Relaxed structures: P4/mmm FePd(001) on P42/mnm IrO2(110)

5 cells of FePd(001) on 2 of IrO2(110), with [2-10] along [001]; the film is strained by +4.7% and +4.7% in the plane and −5.1% along its normal. The learned potential PET-MAD placed the film on the substrate, for up to three pairs of terminations. DFT then relaxed up to 6 Å on each side of the interface, with the rest of the substrate held and the rest of the film rigid, and the same atoms of each slab alone.

The strained slab of P4/mmm FePd(001) alone (20 Fe and 20 Pd atoms), relaxed in r2SCAN+rVV10:
40
Lattice="6.3177 0 0 0 6.3217 0 0 0 25.6" pbc="T T F"
Fe 3.108 0.283 6.648
Fe 5.635 1.548 6.648
Fe 1.845 2.812 6.648
Fe 4.372 4.077 6.648
Fe 0.581 5.341 6.648
Pd 1.213 0.916 8.379
Pd 3.74 2.18 8.379
Pd 6.267 3.444 8.379
Pd 2.476 4.709 8.379
Pd 5.004 5.973 8.379
Fe 3.108 0.283 10.158
Fe 5.635 1.548 10.158
Fe 1.845 2.812 10.158
Fe 4.372 4.077 10.158
Fe 0.581 5.341 10.158
Pd 1.213 0.916 11.918
Pd 3.74 2.18 11.918
Pd 6.267 3.444 11.918
Pd 2.476 4.709 11.918
Pd 5.003 5.973 11.918
Fe 3.108 0.283 13.682
Fe 5.635 1.548 13.682
Fe 1.845 2.812 13.682
Fe 4.372 4.077 13.682
Fe 0.581 5.341 13.682
Pd 1.213 0.916 15.447
Pd 3.74 2.18 15.447
Pd 6.267 3.444 15.447
Pd 2.476 4.709 15.447
Pd 5.003 5.973 15.447
Fe 3.108 0.283 17.212
Fe 5.635 1.548 17.212
Fe 1.845 2.812 17.212
Fe 4.372 4.077 17.212
Fe 0.581 5.341 17.212
Pd 1.213 0.916 18.977
Pd 3.74 2.18 18.977
Pd 6.267 3.444 18.977
Pd 2.476 4.709 18.977
Pd 5.003 5.973 18.977
